Relaxed structures from a DFT study of Ta(NH)F adsorbed on N-terminated ε-TaN(10-11)

They can include metastable forms and reference structures, such as a clean host or a free molecule. Learned potentials proposed many of the starting structures, and made any amorphous part.

A slab (FHN49Ta49), relaxed in rev-vdW-DF2 with the first 56 atoms held:
100
Lattice="10.7408 0 0 0 10.4199 0 0 0 25" pbc="T T F"
N 3.712 1.023 6
N 9.083 3.628 6
N 3.712 6.233 6
N 9.083 8.838 6
Ta 5.541 0 6.553
Ta 0.17 2.605 6.553
Ta 5.541 5.21 6.553
Ta 0.17 7.815 6.553
Ta 2.224 0 6.961
N 7.594 0.559 6.961
Ta 7.594 2.605 6.961
N 2.224 3.164 6.961
Ta 2.224 5.21 6.961
N 7.594 5.769 6.961
Ta 7.594 7.815 6.961
N 2.224 8.374 6.961
Ta 9.648 0 7.369
Ta 4.277 2.605 7.369
Ta 9.648 5.21 7.369
Ta 4.277 7.815 7.369
N 0.735 1.023 7.922
N 6.106 3.628 7.922
N 0.735 6.233 7.922
N 6.106 8.838 7.922
N 5.292 1.023 8.447
N 10.662 3.628 8.447
N 5.292 6.233 8.447
N 10.662 8.838 8.447
Ta 7.12 0 9
Ta 1.75 2.605 9
Ta 7.12 5.21 9
Ta 1.75 7.815 9
Ta 3.803 0 9.408
N 9.174 0.559 9.408
Ta 9.174 2.605 9.408
N 3.803 3.164 9.408
Ta 3.803 5.21 9.408
N 9.174 5.769 9.408
Ta 9.174 7.815 9.408
N 3.803 8.374 9.408
Ta 0.486 0 9.816
Ta 5.857 2.605 9.816
Ta 0.486 5.21 9.816
Ta 5.857 7.815 9.816
N 2.315 1.023 10.369
N 7.685 3.628 10.369
N 2.315 6.233 10.369
N 7.685 8.838 10.369
N 6.872 1.023 10.894
N 1.501 3.628 10.894
N 6.872 6.233 10.894
N 1.501 8.838 10.894
Ta 8.7 0 11.447
Ta 3.33 2.605 11.447
Ta 8.7 5.21 11.447
Ta 3.33 7.815 11.447
N 0.008 5.758 11.842
N 5.391 8.377 11.833
N 0.013 0.545 11.862
Ta 0.026 2.581 11.851
N 5.386 3.167 11.86
Ta 5.401 5.204 11.874
Ta 0.014 7.803 11.852
Ta 5.389 10.415 11.858
Ta 2.066 0.005 12.268
Ta 7.438 2.603 12.273
Ta 2.061 5.202 12.263
Ta 7.439 7.801 12.268
N 3.902 1.026 12.804
N 9.278 3.613 12.786
N 3.882 6.228 12.787
N 9.27 8.844 12.788
N 8.404 0.993 13.35
N 3.053 3.62 13.349
N 8.435 6.185 13.343
N 3.032 8.826 13.33
Ta 4.975 2.637 13.939
Ta 10.359 5.193 13.907
Ta 4.903 7.85 13.859
Ta 10.35 10.408 13.941
Ta 6.865 0.002 14.321
N 1.634 0.58 14.326
Ta 1.509 2.595 14.274
N 7.013 3.205 14.334
N 1.628 5.764 14.335
Ta 1.5 7.783 14.259
N 6.973 8.37 14.289
Ta 6.928 5.197 14.364
Ta 3.735 0.037 14.607
Ta 9.102 2.63 14.593
Ta 3.704 5.282 14.594
Ta 9.111 7.773 14.668
N 5.377 1.023 15.155
N 0.013 3.579 15.158
N 0.022 8.754 15.157
N 5.341 6.288 15.332
N 8.052 6.703 16.151
Ta 6.345 7.757 16.227
H 8.46 6.173 16.925
F 5.678 8.275 17.919

A slab (FHN49Ta49), relaxed in rev-vdW-DF2 with the first 56 atoms held:
100
Lattice="10.7408 0 0 0 10.4199 0 0 0 25" pbc="T T F"
N 3.712 1.023 6
N 9.083 3.628 6
N 3.712 6.233 6
N 9.083 8.838 6
Ta 5.541 0 6.553
Ta 0.17 2.605 6.553
Ta 5.541 5.21 6.553
Ta 0.17 7.815 6.553
Ta 2.224 0 6.961
N 7.594 0.559 6.961
Ta 7.594 2.605 6.961
N 2.224 3.164 6.961
Ta 2.224 5.21 6.961
N 7.594 5.769 6.961
Ta 7.594 7.815 6.961
N 2.224 8.374 6.961
Ta 9.648 0 7.369
Ta 4.277 2.605 7.369
Ta 9.648 5.21 7.369
Ta 4.277 7.815 7.369
N 0.735 1.023 7.922
N 6.106 3.628 7.922
N 0.735 6.233 7.922
N 6.106 8.838 7.922
N 5.292 1.023 8.447
N 10.662 3.628 8.447
N 5.292 6.233 8.447
N 10.662 8.838 8.447
Ta 7.12 0 9
Ta 1.75 2.605 9
Ta 7.12 5.21 9
Ta 1.75 7.815 9
Ta 3.803 0 9.408
N 9.174 0.559 9.408
Ta 9.174 2.605 9.408
N 3.803 3.164 9.408
Ta 3.803 5.21 9.408
N 9.174 5.769 9.408
Ta 9.174 7.815 9.408
N 3.803 8.374 9.408
Ta 0.486 0 9.816
Ta 5.857 2.605 9.816
Ta 0.486 5.21 9.816
Ta 5.857 7.815 9.816
N 2.315 1.023 10.369
N 7.685 3.628 10.369
N 2.315 6.233 10.369
N 7.685 8.838 10.369
N 6.872 1.023 10.894
N 1.501 3.628 10.894
N 6.872 6.233 10.894
N 1.501 8.838 10.894
Ta 8.7 0 11.447
Ta 3.33 2.605 11.447
Ta 8.7 5.21 11.447
Ta 3.33 7.815 11.447
Ta 0.016 2.596 11.846
Ta 0.024 7.807 11.849
N 5.389 8.389 11.801
Ta 5.38 0.002 11.863
N 0.016 0.555 11.86
N 5.382 3.157 11.869
Ta 5.394 5.197 11.867
N 0.008 5.767 11.853
Ta 2.076 0.01 12.277
Ta 7.431 2.604 12.268
Ta 2.065 5.202 12.261
Ta 7.454 7.803 12.256
N 3.889 1.027 12.827
N 9.265 3.622 12.789
N 3.904 6.227 12.804
N 9.294 8.835 12.793
N 8.409 1.001 13.342
N 8.394 6.187 13.349
N 3.053 8.797 13.311
N 3.047 3.604 13.38
Ta 5.019 7.833 13.829
Ta 4.976 2.577 13.948
Ta 10.321 5.235 13.921
Ta 10.363 0.009 13.95
N 1.615 0.619 14.296
Ta 1.472 2.612 14.258
N 6.981 3.215 14.319
Ta 6.822 5.232 14.313
N 1.591 5.789 14.279
N 7.043 8.396 14.297
Ta 6.87 10.405 14.267
Ta 1.588 7.804 14.417
Ta 9.08 2.652 14.597
Ta 9.123 7.85 14.6
Ta 3.613 5.337 14.653
Ta 3.707 10.27 14.69
N 5.36 0.923 15.159
N 10.724 3.591 15.155
N 10.724 8.806 15.194
N 5.368 6.335 15.324
N 2.722 8.945 16.081
Ta 4.099 7.512 16.448
H 2.044 9.301 16.77
F 4.667 7.238 18.242

A slab (FHN49Ta49), relaxed in rev-vdW-DF2 with the first 56 atoms held:
100
Lattice="10.7408 0 0 0 10.4199 0 0 0 25" pbc="T T F"
N 3.712 1.023 6
N 9.083 3.628 6
N 3.712 6.233 6
N 9.083 8.838 6
Ta 5.541 0 6.553
Ta 0.17 2.605 6.553
Ta 5.541 5.21 6.553
Ta 0.17 7.815 6.553
Ta 2.224 0 6.961
N 7.594 0.559 6.961
Ta 7.594 2.605 6.961
N 2.224 3.164 6.961
Ta 2.224 5.21 6.961
N 7.594 5.769 6.961
Ta 7.594 7.815 6.961
N 2.224 8.374 6.961
Ta 9.648 0 7.369
Ta 4.277 2.605 7.369
Ta 9.648 5.21 7.369
Ta 4.277 7.815 7.369
N 0.735 1.023 7.922
N 6.106 3.628 7.922
N 0.735 6.233 7.922
N 6.106 8.838 7.922
N 5.292 1.023 8.447
N 10.662 3.628 8.447
N 5.292 6.233 8.447
N 10.662 8.838 8.447
Ta 7.12 0 9
Ta 1.75 2.605 9
Ta 7.12 5.21 9
Ta 1.75 7.815 9
Ta 3.803 0 9.408
N 9.174 0.559 9.408
Ta 9.174 2.605 9.408
N 3.803 3.164 9.408
Ta 3.803 5.21 9.408
N 9.174 5.769 9.408
Ta 9.174 7.815 9.408
N 3.803 8.374 9.408
Ta 0.486 0 9.816
Ta 5.857 2.605 9.816
Ta 0.486 5.21 9.816
Ta 5.857 7.815 9.816
N 2.315 1.023 10.369
N 7.685 3.628 10.369
N 2.315 6.233 10.369
N 7.685 8.838 10.369
N 6.872 1.023 10.894
N 1.501 3.628 10.894
N 6.872 6.233 10.894
N 1.501 8.838 10.894
Ta 8.7 0 11.447
Ta 3.33 2.605 11.447
Ta 8.7 5.21 11.447
Ta 3.33 7.815 11.447
N 0.008 0.548 11.842
N 5.391 3.167 11.833
Ta 0.014 2.593 11.852
Ta 5.389 5.205 11.859
N 0.013 5.755 11.862
Ta 0.026 7.791 11.851
N 5.386 8.377 11.86
Ta 5.401 10.414 11.874
Ta 7.439 2.591 12.268
Ta 2.066 5.215 12.268
Ta 7.438 7.812 12.273
Ta 2.061 10.412 12.263
N 3.883 1.018 12.787
N 9.27 3.635 12.787
N 3.902 6.236 12.804
N 9.278 8.823 12.786
N 8.435 0.975 13.344
N 3.032 3.616 13.33
N 8.403 6.203 13.35
N 3.053 8.83 13.35
Ta 4.903 2.641 13.859
Ta 10.349 5.199 13.941
Ta 4.975 7.848 13.939
Ta 10.36 10.403 13.907
N 1.628 0.554 14.336
Ta 1.5 2.573 14.259
N 6.973 3.16 14.287
Ta 6.865 5.212 14.322
N 1.634 5.79 14.326
Ta 1.508 7.805 14.274
N 7.013 8.414 14.334
Ta 6.926 10.406 14.363
Ta 3.705 0.073 14.595
Ta 3.735 5.247 14.607
Ta 9.102 7.84 14.593
Ta 9.111 2.565 14.669
N 0.022 3.545 15.157
N 5.376 6.233 15.156
N 0.013 8.789 15.158
N 5.343 1.079 15.331
N 8.055 1.503 16.157
Ta 6.345 2.55 16.226
H 8.462 0.975 16.933
F 5.68 3.067 17.92

A slab (FHN49Ta49), relaxed in rev-vdW-DF2 with the first 56 atoms held:
100
Lattice="10.7408 0 0 0 10.4199 0 0 0 25" pbc="T T F"
N 3.712 1.023 6
N 9.083 3.628 6
N 3.712 6.233 6
N 9.083 8.838 6
Ta 5.541 0 6.553
Ta 0.17 2.605 6.553
Ta 5.541 5.21 6.553
Ta 0.17 7.815 6.553
Ta 2.224 0 6.961
N 7.594 0.559 6.961
Ta 7.594 2.605 6.961
N 2.224 3.164 6.961
Ta 2.224 5.21 6.961
N 7.594 5.769 6.961
Ta 7.594 7.815 6.961
N 2.224 8.374 6.961
Ta 9.648 0 7.369
Ta 4.277 2.605 7.369
Ta 9.648 5.21 7.369
Ta 4.277 7.815 7.369
N 0.735 1.023 7.922
N 6.106 3.628 7.922
N 0.735 6.233 7.922
N 6.106 8.838 7.922
N 5.292 1.023 8.447
N 10.662 3.628 8.447
N 5.292 6.233 8.447
N 10.662 8.838 8.447
Ta 7.12 0 9
Ta 1.75 2.605 9
Ta 7.12 5.21 9
Ta 1.75 7.815 9
Ta 3.803 0 9.408
N 9.174 0.559 9.408
Ta 9.174 2.605 9.408
N 3.803 3.164 9.408
Ta 3.803 5.21 9.408
N 9.174 5.769 9.408
Ta 9.174 7.815 9.408
N 3.803 8.374 9.408
Ta 0.486 0 9.816
Ta 5.857 2.605 9.816
Ta 0.486 5.21 9.816
Ta 5.857 7.815 9.816
N 2.315 1.023 10.369
N 7.685 3.628 10.369
N 2.315 6.233 10.369
N 7.685 8.838 10.369
N 6.872 1.023 10.894
N 1.501 3.628 10.894
N 6.872 6.233 10.894
N 1.501 8.838 10.894
Ta 8.7 0 11.447
Ta 3.33 2.605 11.447
Ta 8.7 5.21 11.447
Ta 3.33 7.815 11.447
Ta 0.024 2.597 11.848
N 5.39 3.179 11.801
Ta 0.016 7.806 11.846
N 0.008 0.557 11.853
Ta 5.38 5.212 11.863
N 0.016 5.765 11.86
N 5.382 8.367 11.87
Ta 5.394 10.407 11.867
Ta 7.454 2.593 12.257
Ta 2.076 5.22 12.278
Ta 7.431 7.814 12.268
Ta 2.065 10.412 12.261
N 3.904 1.017 12.803
N 9.294 3.625 12.793
N 3.889 6.237 12.828
N 9.265 8.832 12.789
N 8.394 0.977 13.349
N 3.053 3.587 13.311
N 8.409 6.211 13.342
N 3.048 8.814 13.38
Ta 5.018 2.623 13.829
Ta 10.322 0.025 13.92
Ta 4.976 7.788 13.949
Ta 10.364 5.218 13.95
Ta 6.822 0.023 14.313
N 1.591 0.579 14.279
N 7.042 3.186 14.296
Ta 6.87 5.195 14.267
N 1.615 5.828 14.297
Ta 1.472 7.822 14.258
N 6.981 8.426 14.319
Ta 1.589 2.594 14.418
Ta 9.123 2.64 14.6
Ta 9.08 7.862 14.597
Ta 3.612 0.128 14.653
Ta 3.708 5.06 14.69
N 10.724 3.596 15.194
N 5.361 6.134 15.159
N 10.724 8.8 15.155
N 5.368 1.128 15.327
N 2.722 3.737 16.081
Ta 4.098 2.303 16.448
H 2.045 4.09 16.772
F 4.644 2.026 18.249

A slab (FHN49Ta49), relaxed in rev-vdW-DF2 with the first 56 atoms held:
100
Lattice="10.7408 0 0 0 10.4199 0 0 0 25" pbc="T T F"
N 3.712 1.023 6
N 9.083 3.628 6
N 3.712 6.233 6
N 9.083 8.838 6
Ta 5.541 0 6.553
Ta 0.17 2.605 6.553
Ta 5.541 5.21 6.553
Ta 0.17 7.815 6.553
Ta 2.224 0 6.961
N 7.594 0.559 6.961
Ta 7.594 2.605 6.961
N 2.224 3.164 6.961
Ta 2.224 5.21 6.961
N 7.594 5.769 6.961
Ta 7.594 7.815 6.961
N 2.224 8.374 6.961
Ta 9.648 0 7.369
Ta 4.277 2.605 7.369
Ta 9.648 5.21 7.369
Ta 4.277 7.815 7.369
N 0.735 1.023 7.922
N 6.106 3.628 7.922
N 0.735 6.233 7.922
N 6.106 8.838 7.922
N 5.292 1.023 8.447
N 10.662 3.628 8.447
N 5.292 6.233 8.447
N 10.662 8.838 8.447
Ta 7.12 0 9
Ta 1.75 2.605 9
Ta 7.12 5.21 9
Ta 1.75 7.815 9
Ta 3.803 0 9.408
N 9.174 0.559 9.408
Ta 9.174 2.605 9.408
N 3.803 3.164 9.408
Ta 3.803 5.21 9.408
N 9.174 5.769 9.408
Ta 9.174 7.815 9.408
N 3.803 8.374 9.408
Ta 0.486 0 9.816
Ta 5.857 2.605 9.816
Ta 0.486 5.21 9.816
Ta 5.857 7.815 9.816
N 2.315 1.023 10.369
N 7.685 3.628 10.369
N 2.315 6.233 10.369
N 7.685 8.838 10.369
N 6.872 1.023 10.894
N 1.501 3.628 10.894
N 6.872 6.233 10.894
N 1.501 8.838 10.894
Ta 8.7 0 11.447
Ta 3.33 2.605 11.447
Ta 8.7 5.21 11.447
Ta 3.33 7.815 11.447
Ta 0.032 2.576 11.85
N 5.375 8.378 11.839
N 0.021 0.537 11.868
N 5.388 3.159 11.853
Ta 5.399 5.199 11.862
N 0.012 5.769 11.854
Ta 0.005 7.812 11.863
Ta 5.387 10.415 11.851
Ta 2.079 0.002 12.28
Ta 7.452 2.609 12.261
Ta 2.063 5.208 12.268
Ta 7.428 7.802 12.263
N 3.905 1.019 12.806
N 9.299 3.615 12.785
N 3.893 6.223 12.788
N 9.244 8.839 12.811
N 8.431 1.009 13.323
N 3.055 3.614 13.338
N 8.445 6.2 13.345
N 3.016 8.808 13.371
Ta 4.984 2.632 13.925
Ta 10.361 5.188 13.929
Ta 4.898 7.809 13.868
Ta 10.35 10.394 13.945
Ta 6.9 0.037 14.263
N 1.645 0.577 14.334
Ta 1.523 2.588 14.274
N 7.043 3.194 14.319
Ta 6.919 5.195 14.285
N 1.636 5.774 14.336
Ta 1.453 7.784 14.277
N 6.909 8.414 14.258
Ta 9.111 2.636 14.596
Ta 3.744 5.229 14.594
Ta 3.744 0.036 14.658
Ta 9.001 7.793 14.698
N 5.434 1.039 15.118
N 0.024 3.561 15.161
N 10.709 8.746 15.17
N 5.409 6.221 15.334
N 4.731 8.856 15.779
Ta 6.474 7.66 16.232
H 4.002 8.435 16.387
F 6.689 7.477 18.105
